Relaxed structures from a DFT study of C2H5 adsorbed on Hf/N-terminated HfN(100)

They can include metastable forms and reference structures, such as a clean host or a free molecule. Learned potentials proposed many of the starting structures, and made any amorphous part.

A slab (C2H5Hf40N40), relaxed in rev-vdW-DF2 with the first 40 atoms held:
87
Lattice="10.1277 0 0 0 10.1277 0 0 0 25" pbc="T T F"
N 0.01 0 6
Hf 5.074 0 6
N 3.048 1.013 6
Hf 8.112 1.013 6
Hf 1.023 2.026 6
N 6.087 2.026 6
Hf 4.061 3.038 6
N 9.125 3.038 6
N 2.035 4.051 6
Hf 7.099 4.051 6
Hf 0.01 5.064 6
N 5.074 5.064 6
Hf 3.048 6.077 6
N 8.112 6.077 6
N 1.023 7.089 6
Hf 6.087 7.089 6
N 4.061 8.102 6
Hf 9.125 8.102 6
Hf 2.035 9.115 6
N 7.099 9.115 6
Hf 0.01 0 8.265
N 5.074 0 8.265
Hf 3.048 1.013 8.265
N 8.112 1.013 8.265
N 1.023 2.026 8.265
Hf 6.087 2.026 8.265
N 4.061 3.038 8.265
Hf 9.125 3.038 8.265
Hf 2.035 4.051 8.265
N 7.099 4.051 8.265
N 0.01 5.064 8.265
Hf 5.074 5.064 8.265
N 3.048 6.077 8.265
Hf 8.112 6.077 8.265
Hf 1.023 7.089 8.265
N 6.087 7.089 8.265
Hf 4.061 8.102 8.265
N 9.125 8.102 8.265
N 2.035 9.115 8.265
Hf 7.099 9.115 8.265
Hf 5.089 0.022 10.532
Hf 8.089 1.024 10.533
Hf 1.023 2.023 10.529
Hf 4.088 3.027 10.527
Hf 7.084 4.027 10.527
Hf 0.008 5.065 10.527
Hf 3.052 6.072 10.534
N 1.024 7.089 10.55
Hf 6.083 7.086 10.534
Hf 9.126 8.107 10.529
Hf 2.039 9.112 10.53
N 0.004 0.003 10.557
N 3.052 1.014 10.558
N 6.086 2.026 10.565
N 9.122 3.039 10.558
N 2.044 4.045 10.557
N 5.075 5.061 10.559
N 8.107 6.069 10.557
N 4.065 8.108 10.559
N 7.099 9.114 10.559
Hf 3.041 1.008 12.71
Hf 9.136 3.039 12.71
Hf 2.03 4.054 12.705
Hf 5.073 5.064 12.729
Hf 8.118 6.079 12.704
Hf 1.024 7.088 12.711
Hf 4.059 8.096 12.71
Hf 7.103 9.105 12.715
Hf 0.014 10.124 12.709
N 8.115 1.01 12.839
N 4.049 3.035 12.793
N 7.112 4.056 12.795
N 5.072 10.125 12.838
N 1.025 2.024 12.853
N 0.007 5.063 12.853
N 3.046 6.07 12.857
N 6.09 7.086 12.857
N 9.127 8.104 12.853
N 2.04 9.112 12.855
Hf 6.089 2.026 12.955
H 4.705 4.207 15.122
C 5.927 2.377 15.234
H 6.458 4.5 15.395
H 5.131 1.716 15.634
C 5.62 3.825 15.641
H 6.851 2.053 15.753
H 5.402 3.975 16.714

A slab (C2H5Hf40N40), relaxed in rev-vdW-DF2 with the first 40 atoms held:
87
Lattice="10.1277 0 0 0 10.1277 0 0 0 25" pbc="T T F"
N 0.01 0 6
Hf 5.074 0 6
N 3.048 1.013 6
Hf 8.112 1.013 6
Hf 1.023 2.026 6
N 6.087 2.026 6
Hf 4.061 3.038 6
N 9.125 3.038 6
N 2.035 4.051 6
Hf 7.099 4.051 6
Hf 0.01 5.064 6
N 5.074 5.064 6
Hf 3.048 6.077 6
N 8.112 6.077 6
N 1.023 7.089 6
Hf 6.087 7.089 6
N 4.061 8.102 6
Hf 9.125 8.102 6
Hf 2.035 9.115 6
N 7.099 9.115 6
Hf 0.01 0 8.265
N 5.074 0 8.265
Hf 3.048 1.013 8.265
N 8.112 1.013 8.265
N 1.023 2.026 8.265
Hf 6.087 2.026 8.265
N 4.061 3.038 8.265
Hf 9.125 3.038 8.265
Hf 2.035 4.051 8.265
N 7.099 4.051 8.265
N 0.01 5.064 8.265
Hf 5.074 5.064 8.265
N 3.048 6.077 8.265
Hf 8.112 6.077 8.265
Hf 1.023 7.089 8.265
N 6.087 7.089 8.265
Hf 4.061 8.102 8.265
N 9.125 8.102 8.265
N 2.035 9.115 8.265
Hf 7.099 9.115 8.265
Hf 5.086 0.027 10.527
Hf 8.091 1.027 10.533
Hf 1.026 2.022 10.535
Hf 4.085 3.022 10.527
Hf 7.089 4.028 10.532
Hf 0.005 5.065 10.528
Hf 3.047 6.074 10.528
N 1.024 7.09 10.55
Hf 6.089 7.089 10.53
Hf 9.129 8.105 10.529
Hf 2.041 9.118 10.534
N 0.004 0.004 10.559
N 3.051 1.014 10.558
N 6.086 2.025 10.565
N 9.125 3.038 10.559
N 2.044 4.046 10.558
N 5.073 5.061 10.558
N 8.109 6.07 10.557
N 4.067 8.11 10.557
N 7.099 9.118 10.558
Hf 3.047 1.013 12.729
Hf 9.135 3.042 12.715
Hf 2.033 4.057 12.706
Hf 5.074 5.073 12.709
Hf 8.116 6.08 12.709
Hf 1.025 7.09 12.711
Hf 4.059 8.097 12.705
Hf 7.105 9.105 12.71
Hf 0.016 10.126 12.71
N 8.115 1.009 12.839
N 4.057 3.051 12.794
N 7.102 4.053 12.837
N 5.076 10.116 12.795
N 1.024 2.029 12.856
N 0.009 5.066 12.853
N 3.049 6.073 12.853
N 6.089 7.09 12.853
N 9.128 8.106 12.855
N 2.043 9.114 12.859
Hf 6.088 2.024 12.956
H 3.517 1.812 15.13
C 5.713 1.952 15.236
H 4.349 0.242 15.407
C 4.377 1.319 15.649
H 5.757 2.989 15.628
H 6.532 1.418 15.757
H 4.128 1.407 16.723

A slab (C2H5Hf40N40), relaxed in rev-vdW-DF2 with the first 40 atoms held:
87
Lattice="10.1277 0 0 0 10.1277 0 0 0 25" pbc="T T F"
N 0.01 0 6
Hf 5.074 0 6
N 3.048 1.013 6
Hf 8.112 1.013 6
Hf 1.023 2.026 6
N 6.087 2.026 6
Hf 4.061 3.038 6
N 9.125 3.038 6
N 2.035 4.051 6
Hf 7.099 4.051 6
Hf 0.01 5.064 6
N 5.074 5.064 6
Hf 3.048 6.077 6
N 8.112 6.077 6
N 1.023 7.089 6
Hf 6.087 7.089 6
N 4.061 8.102 6
Hf 9.125 8.102 6
Hf 2.035 9.115 6
N 7.099 9.115 6
Hf 0.01 0 8.265
N 5.074 0 8.265
Hf 3.048 1.013 8.265
N 8.112 1.013 8.265
N 1.023 2.026 8.265
Hf 6.087 2.026 8.265
N 4.061 3.038 8.265
Hf 9.125 3.038 8.265
Hf 2.035 4.051 8.265
N 7.099 4.051 8.265
N 0.01 5.064 8.265
Hf 5.074 5.064 8.265
N 3.048 6.077 8.265
Hf 8.112 6.077 8.265
Hf 1.023 7.089 8.265
N 6.087 7.089 8.265
Hf 4.061 8.102 8.265
N 9.125 8.102 8.265
N 2.035 9.115 8.265
Hf 7.099 9.115 8.265
N 0.009 -0.001 10.55
Hf 5.071 0 10.53
Hf 8.114 1.016 10.528
Hf 1.027 2.025 10.528
Hf 4.071 3.062 10.532
Hf 7.075 4.067 10.527
Hf 0.006 5.067 10.535
Hf 3.07 6.063 10.533
Hf 6.074 7.063 10.528
Hf 9.12 8.099 10.534
Hf 2.032 9.112 10.529
N 3.052 1.019 10.557
N 6.087 2.029 10.558
N 9.117 3.043 10.558
N 2.035 4.052 10.559
N 5.074 5.064 10.564
N 8.109 6.075 10.558
N 1.028 7.085 10.559
N 4.062 8.099 10.558
N 7.093 9.107 10.557
Hf 0.007 -0.001 12.711
Hf 3.044 1.009 12.709
Hf 6.087 2.017 12.709
Hf 9.128 3.032 12.706
Hf 2.026 4.048 12.715
Hf 8.113 6.077 12.729
Hf 1.016 7.091 12.71
Hf 4.055 8.111 12.71
Hf 7.101 9.12 12.705
N 4.058 3.037 12.837
N 7.103 4.038 12.795
N 3.045 6.08 12.838
N 6.085 7.101 12.796
N 8.111 1.016 12.853
N 1.024 2.024 12.853
N 0.008 5.06 12.856
N 9.117 8.103 12.859
N 2.032 9.111 12.854
N 5.071 10.127 12.853
Hf 5.072 5.065 12.955
H 7.634 5.302 15.126
C 5.44 5.132 15.235
H 6.784 6.855 15.43
H 5.407 4.092 15.62
C 6.769 5.775 15.655
H 4.614 5.653 15.759
H 7.022 5.671 16.726

A slab (C2H5Hf40N40), relaxed in rev-vdW-DF2 with the first 40 atoms held:
87
Lattice="10.1277 0 0 0 10.1277 0 0 0 25" pbc="T T F"
N 0.01 0 6
Hf 5.074 0 6
N 3.048 1.013 6
Hf 8.112 1.013 6
Hf 1.023 2.026 6
N 6.087 2.026 6
Hf 4.061 3.038 6
N 9.125 3.038 6
N 2.035 4.051 6
Hf 7.099 4.051 6
Hf 0.01 5.064 6
N 5.074 5.064 6
Hf 3.048 6.077 6
N 8.112 6.077 6
N 1.023 7.089 6
Hf 6.087 7.089 6
N 4.061 8.102 6
Hf 9.125 8.102 6
Hf 2.035 9.115 6
N 7.099 9.115 6
Hf 0.01 0 8.265
N 5.074 0 8.265
Hf 3.048 1.013 8.265
N 8.112 1.013 8.265
N 1.023 2.026 8.265
Hf 6.087 2.026 8.265
N 4.061 3.038 8.265
Hf 9.125 3.038 8.265
Hf 2.035 4.051 8.265
N 7.099 4.051 8.265
N 0.01 5.064 8.265
Hf 5.074 5.064 8.265
N 3.048 6.077 8.265
Hf 8.112 6.077 8.265
Hf 1.023 7.089 8.265
N 6.087 7.089 8.265
Hf 4.061 8.102 8.265
N 9.125 8.102 8.265
N 2.035 9.115 8.265
Hf 7.099 9.115 8.265
N 3.047 1.014 10.55
Hf 8.116 1.016 10.535
Hf 1.02 2.03 10.534
Hf 4.064 3.037 10.528
Hf 7.115 4.075 10.527
Hf 10.111 5.076 10.527
Hf 3.049 6.079 10.53
Hf 6.11 7.079 10.532
Hf 9.111 8.081 10.533
Hf 2.033 9.119 10.529
Hf 5.073 10.123 10.528
N 6.092 2.034 10.558
N 9.124 3.041 10.558
N 2.027 4.058 10.557
N 5.077 5.064 10.558
N 8.113 6.076 10.565
N 1.02 7.089 10.558
N 4.067 8.099 10.557
N 7.1 9.115 10.559
N 0.006 10.122 10.559
Hf 0.012 0.006 12.71
Hf 3.048 1.015 12.711
Hf 6.08 2.023 12.706
Hf 9.125 3.037 12.729
Hf 2.041 4.049 12.704
Hf 5.065 5.064 12.709
Hf 1.032 7.095 12.71
Hf 4.058 8.106 12.709
Hf 7.096 9.124 12.715
N 7.087 4.047 12.794
N 0.022 5.066 12.796
N 6.085 7.093 12.837
N 9.128 8.106 12.839
N 8.109 1.014 12.856
N 1.024 2.034 12.859
N 4.065 3.039 12.853
N 3.047 6.079 12.853
N 2.032 9.118 12.855
N 5.072 10.126 12.853
Hf 8.114 6.078 12.955
H 8.351 3.507 15.119
C 8.182 5.702 15.234
H 9.906 4.356 15.421
C 8.826 4.372 15.648
H 7.142 5.731 15.618
H 8.701 6.526 15.762
H 8.724 4.116 16.719
